Relaxed structures: amorphous Fe37B27Co26W10

A learned potential made each cell by melting and quenching, and DFT then relaxed it at 0 K.

A cell of the glass, with its volume free (B26Co26Fe36W10), relaxed in r2SCAN:
98
Lattice="10.037 0 0 0 10.037 0 0 0 10.037" pbc="T T T"
Fe 3.286 3.296 0.317
B 9.5 0.033 0.401
Fe 0.885 1.748 0.428
Co 8.564 2.07 0.437
Co 6.234 6.164 0.511
B 3.2 5.483 0.602
W 8.623 5.012 0.67
Fe 3.268 9.337 0.704
B 4.25 1.084 0.848
W 8.357 7.809 0.849
Co 2.138 7.23 0.995
Fe 6.469 1.15 1.101
Fe 1.197 4.9 1.09
B 4.733 4.737 1.186
W 5.808 8.562 1.355
B 6.45 4.542 1.615
B 9.778 3.328 1.695
B 0.204 6.747 1.656
Co 5.032 2.77 1.836
Co 2.651 1.527 2.039
W 0.864 9.169 1.962
B 1.388 3.166 2.124
Fe 8.34 0.07 2.182
Co 4.3 6.497 2.16
Fe 7.723 3.193 2.379
Co 4.633 0.461 2.728
Fe 2.986 4.289 2.691
Fe 7.146 6.246 2.732
Co 0.32 1.652 2.912
B 7.39 8.316 2.926
Fe 3.276 8.66 2.917
B 6.433 9.822 3.092
W 9.487 5.151 3.285
Co 5.357 4.442 3.38
W 1.773 6.626 3.385
Fe 9.304 7.772 3.369
B 1.851 2.722 3.781
B 9.831 9.792 3.8
Fe 5.466 8.021 3.919
B 8.732 1.165 3.965
W 6.557 1.831 4.007
Fe 3.964 2.521 4.016
Fe 2.319 0.662 4.331
B 5.939 6.051 4.432
Co 9.159 3.032 4.558
Co 7.226 4.471 4.642
Co 7.764 9.467 4.562
Fe 3.911 5.894 4.665
Co 1.331 8.689 4.748
B 3.483 8.156 4.821
Fe 1.554 4.528 5.042
Fe 4.695 0.215 5.055
Fe 7.648 6.986 5.104
Co 0.207 6.598 5.39
B 9.311 8.441 5.486
B 8.055 1.175 5.609
Fe 9.917 0.515 5.67
Fe 5.332 3.073 6.015
Fe 2.775 2.558 6.081
B 2.995 9.224 6.122
B 6.418 1.071 6.189
Fe 8.849 4.908 6.203
Fe 2.51 7.05 6.249
Co 5.047 8.037 6.316
Fe 0.311 2.795 6.501
Co 7.669 2.859 6.498
Fe 5.665 5.546 6.519
Co 1.887 0.638 7.011
Fe 3.206 4.862 6.983
B 6.874 7.238 6.978
W 7.764 9.434 7.115
Co 4.593 0.77 7.242
W 0.625 8.503 7.285
Fe 0.853 5.336 7.388
Co 8.782 7.067 7.387
B 4.19 6.847 7.697
B 6.31 3.869 7.815
Fe 4.32 3.079 8.142
Co 3.33 8.82 8.095
W 9.563 0.882 8.292
Fe 6.697 1.691 8.356
Co 1.581 3.001 8.416
Fe 7.137 5.612 8.449
Fe 8.755 3.438 8.487
B 9.137 5.483 8.491
Fe 2.36 6.75 8.71
Fe 6.22 7.882 8.741
Fe 4.614 5.245 8.978
Fe 2.909 1.139 9.118
B 2.265 4.733 9.161
B 0.406 4.62 9.292
Co 5.181 9.941 9.318
Co 0.184 6.831 9.538
Fe 1.247 9.28 9.499
Co 7.649 9.791 9.625
B 5.035 1.99 9.7
Co 6.386 3.563 9.872
Co 4.218 7.401 9.869

A cell of the glass, with its volume free (B28Co26Fe38W10), relaxed in r2SCAN:
102
Lattice="10.1126 0 0 0 10.1126 0 0 0 10.1126" pbc="T T T"
B 3.277 6.557 0.096
Fe 5.91 4.121 0.471
B 9.919 10.094 0.638
B 0.465 5.805 0.77
Fe 4.39 9.039 0.83
Co 0.58 8.137 0.941
Fe 6.455 7.531 1.03
B 0.382 3.946 1.055
Fe 8.086 0.711 1.22
Fe 5.855 1.762 1.329
Co 3.745 2.819 1.255
Co 8.168 3.748 1.32
Co 2.22 5.064 1.267
Fe 1.998 0.061 1.357
Co 8.767 6.266 1.512
B 6.895 5.455 1.733
Co 4.653 5.909 1.714
B 1.813 3.132 1.833
Co 2.811 7.587 1.793
B 4.004 0.815 1.857
Co 0.11 2.003 1.905
Fe 8.614 8.472 2.3
W 6.213 9.59 2.523
B 4.811 7.739 2.631
Fe 0.833 6.512 2.781
Co 5.916 3.999 2.938
Fe 0.029 10.082 2.929
B 2.952 5.941 3.011
B 1.605 8.793 2.979
Fe 6.81 6.883 3.239
Fe 3.242 3.928 3.274
Co 0.674 4.036 3.257
Fe 2.203 1.611 3.363
Fe 3.71 9.533 3.36
W 7.415 1.79 3.473
B 8.93 6.672 3.472
Fe 4.739 1.837 3.552
Fe 8.297 4.502 3.615
Co 9.779 2.049 4.332
Fe 2.691 7.629 4.304
W 4.774 6.076 4.437
Co 7.999 9.092 4.434
B 9.965 5.775 4.564
Fe 0.227 7.986 4.554
Fe 5.868 0.007 4.82
B 4.654 3.783 4.774
B 9.669 0.103 4.902
B 6.162 7.969 5.007
B 1.253 3.099 5.054
W 1.984 5.295 5.086
Fe 1.792 9.937 5.075
B 3.876 0.578 5.189
B 8.054 2.9 5.346
Fe 6.649 4.52 5.439
Co 3.084 2.537 5.542
W 8.053 6.758 5.519
Co 9.65 4.104 5.773
Co 8.165 0.941 5.94
W 5.845 2.227 5.9
Co 4.318 8.476 5.871
B 3.526 6.617 6.179
Fe 0.555 1.45 6.509
Co 9.518 8.988 6.479
B 4.923 0.154 6.625
Co 4.125 4.657 6.659
Co 1.885 7.892 6.682
Fe 0.18 6.235 6.833
W 6.887 9.121 6.893
W 5.869 6.629 7.092
Fe 2.994 0.269 7.237
Fe 1.587 3.828 7.256
B 2.301 5.773 7.263
B 1.121 9.666 7.262
Co 8.002 5.018 7.352
Fe 8.389 2.697 7.522
Fe 3.823 2.669 7.839
B 2.016 1.92 7.97
Fe 8.446 7.28 8.003
Co 5.591 1.208 8.133
Fe 5.958 3.955 8.102
Co 3.614 6.927 8.156
B 0.35 2.45 8.292
Co 4.775 8.956 8.383
W 8.671 0.316 8.533
Fe 0.298 8.435 8.669
B 6.601 7.88 8.969
Fe 1.085 0.556 9.134
W 9.879 4.584 9.071
Co 1.534 6.354 9.138
B 7.797 3.925 9.231
Fe 3.539 4.553 9.301
Fe 2.582 8.636 9.447
Fe 5.256 6.299 9.541
Fe 7.059 2.115 9.555
B 4.928 2.656 9.578
Co 7.53 5.867 9.639
Fe 3.653 0.912 9.708
B 9.615 6.765 9.761
Co 6.415 9.82 9.839
Fe 1.817 2.861 9.86
Fe 9.349 2.293 9.973
Fe 8.365 8.426 10.092

A cell of the glass, with its volume free (B26Co26Fe36W10), relaxed in r2SCAN:
98
Lattice="10.0289 0 0 0 10.0289 0 0 0 10.0289" pbc="T T T"
W 8.902 4.458 0.024
Fe 6.433 7.651 0.028
Co 6.333 5.248 0.086
Fe 2.697 2.419 0.278
Co 2.329 7.415 0.281
Fe 4.36 8.866 0.258
B 0.701 1.851 0.424
Fe 9.35 0.066 0.521
Fe 1.731 9.76 0.701
Fe 6.881 0.049 0.775
Fe 4.924 3.202 0.943
Co 4.313 6.464 0.95
B 7.861 6.216 1.118
Fe 1.141 4.078 1.342
W 0.011 6.846 1.275
B 3.402 4.654 1.406
Fe 3.913 0.81 1.598
W 9.027 2.288 1.802
B 5.247 4.913 1.88
Co 7.979 8.229 1.851
Fe 7.212 4.235 2.042
Co 6.453 1.795 2.18
Co 1.492 1.55 2.282
Co 2.164 6.031 2.329
B 1.671 8.086 2.261
Fe 6.177 6.744 2.408
Co 3.653 8.139 2.639
Co 0.119 9.243 2.633
B 2.222 9.744 2.644
Fe 3.164 3.23 2.845
Fe 5.608 9.403 2.825
B 0.328 5.228 2.986
Fe 8.023 0.193 3.141
B 8.917 4.168 3.105
B 4.769 1.921 3.192
Co 4.19 5.708 3.303
Co 8.375 6.191 3.287
Co 5.597 3.65 3.575
Co 0.51 3.169 3.671
Co 3.351 0.794 3.899
B 8.885 8.263 3.928
Fe 0.597 7.022 4.062
B 5.011 7.408 4.083
Fe 8.005 2.488 4.239
B 7.557 4.519 4.254
Fe 0.287 0.813 4.365
Fe 2.099 4.731 4.426
Co 1.945 8.855 4.377
B 2.007 2.249 4.471
Fe 6.871 8.248 4.5
Fe 5.984 1.149 4.717
B 4.344 4.563 4.814
Co 9.541 4.763 5
Co 6.13 5.711 4.96
Fe 3.101 6.903 5.059
Fe 4.42 9.17 5.069
Co 3.791 2.729 5.238
Fe 8.291 9.882 5.576
Fe 2.185 0.716 6.03
Fe 6.022 3.402 6.028
W 8.548 6.934 5.961
B 4.341 1.029 6.14
B 7.825 4.669 6.054
B 7.536 1.765 6.15
Fe 9.571 2.407 6.168
B 2.714 8.657 6.233
Co 1.587 3.382 6.284
Co 1.234 5.939 6.303
Fe 5.133 7.368 6.346
Fe 0.59 8.554 6.373
B 0.068 0.448 6.469
W 3.967 5.022 6.869
Fe 9.48 4.799 7.442
Fe 6.952 8.344 7.447
Fe 6.047 1.3 7.451
W 6.639 5.611 7.639
B 0.062 6.915 7.633
W 4.204 9.456 7.698
W 3.46 2.378 7.799
Co 7.853 3.126 7.771
B 2.02 4.667 7.816
Fe 2.451 7.287 7.797
W 8.435 0.543 8.024
W 1.12 0.909 8.397
Co 5.452 3.576 8.59
Co 4.644 6.915 8.695
Fe 0.92 3.353 8.827
B 6.212 9.605 8.888
Fe 8.462 6.789 8.97
Fe 0.263 8.383 9.033
B 2.43 9.001 9.005
Co 0.9 5.814 9.13
B 7.977 8.86 9.331
B 3.203 0.542 9.389
B 9.274 2.095 9.446
Co 3.324 4.796 9.416
Co 5.114 1.23 9.61
Fe 7.174 2.525 9.921

A cell of the glass, with its volume free (B28Co26Fe38W10), relaxed in r2SCAN:
102
Lattice="10.1129 0 0 0 10.1129 0 0 0 10.1129" pbc="T T T"
B 4.613 1.537 0.14
Co 1.596 9.885 0.081
Fe 9.156 0.694 0.155
Fe 6.436 0.47 0.261
B 5.4 4.932 0.405
B 0.748 1.806 0.463
Co 5.902 2.959 0.604
Fe 7.704 4.504 0.678
Co 9.945 5.581 0.676
B 4.556 6.504 1.078
W 0.048 8.313 1.101
Co 2.741 1.772 1.182
Fe 4.045 9.982 1.179
Co 1.547 3.728 1.471
W 2.223 6.387 1.456
Co 5.809 8.251 1.484
Fe 8.088 7.031 1.586
Fe 9.35 2.988 1.659
B 3.795 8.002 1.716
Fe 7.33 1.852 1.966
W 4.08 4.325 2.077
Fe 8.052 9.723 2.143
Fe 0.487 0.687 2.195
Fe 6.183 5.842 2.199
B 6.006 10.086 2.309
Co 4.886 1.747 2.473
B 0.205 4.82 2.525
Fe 2.049 8.714 2.669
B 2.914 0.652 2.899
B 6.29 3.727 2.86
Fe 0.213 6.75 3.016
B 9.004 1.462 3.243
B 8.822 8.111 3.173
Co 2.726 2.586 3.438
Fe 4.374 9.321 3.43
Co 3.788 6.913 3.482
W 8.203 5.171 3.579
Fe 0.308 3.126 3.74
Fe 2.064 4.944 3.767
W 6.615 7.972 3.819
Co 7.727 2.74 4.087
B 0.314 8.536 4.075
Co 1.392 0.216 4.233
Fe 6.415 0.742 4.216
Fe 5.329 5.374 4.357
Fe 8.736 9.852 4.396
Fe 4.963 3.007 4.587
Fe 3.7 0.971 5.031
Fe 8.725 7.516 5.113
B 9.117 3.687 5.187
B 7.025 6.123 5.285
B 3.478 6.395 5.345
B 5.203 9.565 5.316
Co 9.767 1.552 5.428
W 1.129 6.746 5.371
Fe 1.803 2.59 5.547
Fe 2.879 8.73 5.454
B 0.636 4.498 5.555
Co 5.071 7.643 5.89
Co 2.7 4.692 6.035
B 1.514 0.529 6.149
B 5.673 1.321 6.065
Fe 8.946 5.468 6.144
W 6.948 3.934 6.184
Fe 0.121 9.198 6.184
Fe 7.052 9.401 6.33
Co 7.822 1.459 6.668
Co 4.944 5.395 6.793
Co 4.29 2.765 6.912
B 2.71 1.358 7.041
Fe 9.586 3.285 7.131
B 9.323 7.403 7.101
Co 4.339 10.02 7.139
Fe 7.099 6.776 7.201
Fe 2.965 6.833 7.383
B 0.954 7.646 7.443
Fe 0.607 5.481 7.729
Co 1.974 3.228 7.812
B 3.512 4.525 7.837
Co 2.12 9.242 7.779
B 5.077 7.134 7.948
W 0.53 1.203 8.112
B 8.02 8.421 8.059
Fe 5.881 1.535 8.202
Co 6.079 8.9 8.415
B 7.874 0.116 8.499
Co 8.268 4.83 8.465
Fe 5.984 4.175 8.577
Fe 9.879 9.012 8.607
Co 3.123 1.145 8.927
Fe 7.903 2.394 9.051
Co 8.968 6.88 9.128
B 4.747 0.057 9.259
Fe 4.031 5.786 9.298
Co 1.445 7.327 9.361
Fe 10.009 3.482 9.491
Fe 1.929 4.888 9.528
Fe 3.864 3.358 9.589
W 3.798 8.215 9.586
B 1.87 2.705 9.694
W 6.48 6.683 9.693
Co 7.862 8.783 10.091
